Relaxed surfaces of Hf2Nb3Si4 (P21/c)

Miller indices refer to the conventional cell with roughly a = 6.9 Å, b = 6.9 Å, c = 6.7 Å, beta = 109.3°. A slab's termination, or an adsorbate's site, needn't be the most stable one. Unless it was free, the lattice is the bulk crystal's, which may come from another functional.

A (110) slab (8 Hf, 12 Nb and 16 Si atoms), relaxed in RPBE with the first 18 atoms held:
36
Lattice="6.7415 0 0 2.2906 9.4943 0 0 0 23.4277" pbc="T T F"
Hf 7.869 4.763 9.854
Si 0.85 1.826 9.973
Si 2.293 7.433 10
Hf 4.534 8.958 10.439
Nb 3.371 2.511 10.521
Hf 4.498 5.558 10.604
Si 6.739 7.083 11.042
Si 5.891 3.195 11.069
Hf 5.615 0.258 11.188
Si 2.521 4.435 12.239
Nb 1.139 2.285 12.547
Nb 2.232 7.031 12.548
Si 3.374 0.784 12.686
Nb 6.742 5.022 12.891
Si 3.368 9.259 13.096
Nb 4.51 3.013 13.233
Nb 5.603 7.758 13.235
Si 4.221 5.608 13.542
Si 4.771 9.017 7.446
Nb 2.206 2.092 7.935
Nb 3.583 6.848 7.921
Si 5.787 5.213 7.952
Si 3.498 4.272 8.298
Nb 2.302 9.454 8.262
Nb 6.737 7.513 8.524
Nb 5.616 2.712 8.572
Si 4.226 0.593 8.659
Hf 5.5 0.281 14.549
Si 7.646 6.903 14.943
Si 6.732 2.853 15
Hf 2.26 4.467 14.984
Nb 3.434 7.557 15.145
Hf 2.303 1.04 15.187
Hf 5.558 5.292 15.712
Si 4.349 2.769 15.909
Si 5.831 8.171 15.963

A (110) slab (8 Hf, 12 Nb and 16 Si atoms), relaxed in RPBE with the first 19 atoms held:
36
Lattice="6.7415 0 0 2.2906 9.4943 0 0 0 23.4277" pbc="T T F"
Si 4.771 9.017 6.196
Nb 2.206 2.092 6.685
Si 5.787 5.213 6.702
Nb 3.583 6.848 6.671
Si 3.498 4.272 7.048
Nb 2.302 9.454 7.012
Nb 5.616 2.712 7.322
Nb 6.737 7.513 7.274
Si 4.226 0.593 7.409
Hf 7.869 4.763 8.604
Si 0.85 1.826 8.723
Si 2.293 7.433 8.75
Hf 4.534 8.958 9.189
Nb 3.371 2.511 9.271
Hf 4.498 5.558 9.354
Si 5.891 3.195 9.819
Si 6.739 7.083 9.792
Hf 5.615 0.258 9.938
Si 2.521 4.435 10.989
Nb 1.136 2.29 11.326
Nb 2.193 7.04 11.31
Si 3.387 0.783 11.393
Nb 6.747 5.019 11.674
Si 3.355 9.259 11.871
Nb 4.535 3.008 11.987
Nb 5.612 7.769 11.996
Si 4.21 5.643 12.208
Hf 5.494 0.289 13.3
Hf 2.281 4.486 13.733
Si 7.64 6.909 13.712
Si 6.739 2.87 13.766
Hf 2.317 1.05 13.929
Nb 3.432 7.551 13.898
Hf 5.518 5.309 14.431
Si 4.351 2.775 14.656
Si 5.825 8.182 14.718

A (110) slab (8 Hf, 12 Nb and 16 Si atoms), relaxed in RPBE with the first 21 atoms held:
36
Lattice="6.7415 0 0 2.2906 9.4943 0 0 0 23.4277" pbc="T T F"
Si 5.831 8.171 6.215
Si 4.349 2.769 6.269
Hf 5.558 5.292 6.465
Hf 2.303 1.04 6.991
Nb 3.434 7.557 7.033
Si 6.732 2.853 7.177
Hf 2.26 4.467 7.194
Si 7.646 6.903 7.234
Hf 5.5 0.281 7.629
Si 4.221 5.608 8.635
Nb 4.51 3.013 8.944
Nb 5.603 7.758 8.943
Si 3.368 9.259 9.082
Nb 6.742 5.022 9.287
Si 3.374 0.784 9.492
Nb 1.139 2.285 9.631
Nb 2.232 7.031 9.63
Si 2.521 4.435 9.938
Hf 5.615 0.258 10.989
Si 5.891 3.195 11.108
Si 6.739 7.083 11.136
Hf 4.487 5.584 11.541
Nb 3.366 2.503 11.675
Hf 4.563 8.946 11.731
Si 0.84 1.799 12.162
Si 2.291 7.422 12.184
Hf 1.156 4.766 12.354
Si 4.23 0.597 13.528
Nb 5.637 2.706 13.603
Nb 6.743 7.517 13.653
Si 3.513 4.263 13.874
Nb 2.31 9.457 13.91
Nb 2.18 2.092 14.223
Si 5.788 5.217 14.209
Nb 3.59 6.841 14.255
Si 4.771 9.014 14.725

A (110) slab with CO added as an adsorbate (1 C, 8 Hf, 12 Nb, 1 O and 16 Si atoms), relaxed in RPBE with the first 21 atoms held:
38
Lattice="6.7415 0 0 2.2906 9.4943 0 0 0 23.4277" pbc="T T F"
Si 5.831 8.171 6.215
Si 4.349 2.769 6.269
Hf 5.558 5.292 6.465
Hf 2.303 1.04 6.991
Nb 3.434 7.557 7.033
Si 6.732 2.853 7.177
Hf 2.26 4.467 7.194
Si 7.646 6.903 7.234
Hf 5.5 0.281 7.629
Si 4.221 5.608 8.635
Nb 4.51 3.013 8.944
Nb 5.603 7.758 8.943
Si 3.368 9.259 9.082
Nb 6.742 5.022 9.287
Si 3.374 0.784 9.492
Nb 1.139 2.285 9.631
Nb 2.232 7.031 9.63
Si 2.521 4.435 9.938
Hf 5.615 0.258 10.989
Si 5.891 3.195 11.108
Si 6.739 7.083 11.136
Hf 4.502 5.56 11.516
Nb 3.359 2.498 11.668
Hf 4.547 8.968 11.718
Si 0.833 1.81 12.156
Si 2.302 7.429 12.172
Hf 1.149 4.759 12.361
Si 4.203 0.605 13.508
Nb 5.625 2.716 13.6
Si 3.49 4.252 13.838
Nb 6.793 7.491 13.759
Nb 2.288 9.48 13.908
Nb 2.155 2.073 14.221
Si 5.729 5.217 14.226
Nb 3.429 6.816 14.367
Si 4.753 8.994 14.69
C 8.14 7.357 15.3
O 2.205 7.04 16.21

A (110) slab with CO added as an adsorbate (1 C, 8 Hf, 12 Nb, 1 O and 16 Si atoms), relaxed in RPBE with the first 21 atoms held:
38
Lattice="6.7415 0 0 2.2906 9.4943 0 0 0 23.4277" pbc="T T F"
Si 5.831 8.171 6.215
Si 4.349 2.769 6.269
Hf 5.558 5.292 6.465
Hf 2.303 1.04 6.991
Nb 3.434 7.557 7.033
Si 6.732 2.853 7.177
Hf 2.26 4.467 7.194
Si 7.646 6.903 7.234
Hf 5.5 0.281 7.629
Si 4.221 5.608 8.635
Nb 4.51 3.013 8.944
Nb 5.603 7.758 8.943
Si 3.368 9.259 9.082
Nb 6.742 5.022 9.287
Si 3.374 0.784 9.492
Nb 1.139 2.285 9.631
Nb 2.232 7.031 9.63
Si 2.521 4.435 9.938
Hf 5.615 0.258 10.989
Si 5.891 3.195 11.108
Si 6.739 7.083 11.136
Hf 4.497 5.55 11.515
Nb 3.369 2.499 11.66
Hf 4.566 8.934 11.729
Si 0.841 1.8 12.143
Si 2.286 7.439 12.159
Hf 1.159 4.751 12.356
Si 4.201 0.603 13.442
Nb 5.643 2.707 13.596
Nb 6.815 7.489 13.767
Si 3.477 4.212 13.858
Nb 2.306 9.487 13.979
Nb 2.135 2.005 14.215
Si 5.752 5.21 14.195
Nb 3.493 6.815 14.287
Si 4.805 8.981 14.718
C 1.952 7.595 15.324
O 7.848 8.461 15.724

A (110) slab with CO added as an adsorbate (1 C, 8 Hf, 12 Nb, 1 O and 16 Si atoms), relaxed in RPBE with the first 21 atoms held:
38
Lattice="6.7415 0 0 2.2906 9.4943 0 0 0 23.4277" pbc="T T F"
Si 5.831 8.171 6.215
Si 4.349 2.769 6.269
Hf 5.558 5.292 6.465
Hf 2.303 1.04 6.991
Nb 3.434 7.557 7.033
Si 6.732 2.853 7.177
Hf 2.26 4.467 7.194
Si 7.646 6.903 7.234
Hf 5.5 0.281 7.629
Si 4.221 5.608 8.635
Nb 4.51 3.013 8.944
Nb 5.603 7.758 8.943
Si 3.368 9.259 9.082
Nb 6.742 5.022 9.287
Si 3.374 0.784 9.492
Nb 1.139 2.285 9.631
Nb 2.232 7.031 9.63
Si 2.521 4.435 9.938
Hf 5.615 0.258 10.989
Si 5.891 3.195 11.108
Si 6.739 7.083 11.136
Hf 4.5 5.56 11.529
Nb 3.369 2.504 11.662
Hf 4.559 8.934 11.728
Si 0.844 1.817 12.155
Si 2.304 7.409 12.182
Hf 7.888 4.759 12.337
Si 4.22 0.606 13.464
Nb 5.632 2.717 13.597
Nb 6.764 7.49 13.702
Si 3.481 4.247 13.851
Nb 2.285 9.438 13.988
Nb 2.175 2.062 14.215
Si 5.744 5.211 14.179
Nb 3.547 6.817 14.317
Si 4.808 9.013 14.695
C 8.595 7.984 15.362
O 1.897 6.92 16.006

A (110) slab with CO added as an adsorbate (1 C, 8 Hf, 12 Nb, 1 O and 16 Si atoms), relaxed in RPBE with the first 19 atoms held:
38
Lattice="6.7415 0 0 2.2906 9.4943 0 0 0 23.4277" pbc="T T F"
Si 4.771 9.017 6.196
Nb 2.206 2.092 6.685
Si 5.787 5.213 6.702
Nb 3.583 6.848 6.671
Si 3.498 4.272 7.048
Nb 2.302 9.454 7.012
Nb 5.616 2.712 7.322
Nb 6.737 7.513 7.274
Si 4.226 0.593 7.409
Hf 7.869 4.763 8.604
Si 0.85 1.826 8.723
Si 2.293 7.433 8.75
Hf 4.534 8.958 9.189
Nb 3.371 2.511 9.271
Hf 4.498 5.558 9.354
Si 5.891 3.195 9.819
Si 6.739 7.083 9.792
Hf 5.615 0.258 9.938
Si 2.521 4.435 10.989
Nb 1.14 2.293 11.332
Nb 2.188 7.038 11.309
Si 3.384 0.784 11.393
Nb 6.751 5.018 11.675
Si 3.357 9.26 11.883
Nb 4.535 3.017 11.984
Nb 5.618 7.768 11.98
Si 4.213 5.642 12.18
Hf 5.506 0.285 13.292
Si 7.59 6.915 13.63
Si 6.753 2.865 13.759
Hf 2.294 4.494 13.801
Hf 2.345 1.042 13.937
Nb 3.413 7.46 14.026
Hf 5.503 5.316 14.434
Si 4.421 2.705 14.639
Si 5.858 8.191 14.68
C 2.957 6.08 15.474
O 2.464 5.209 16.186
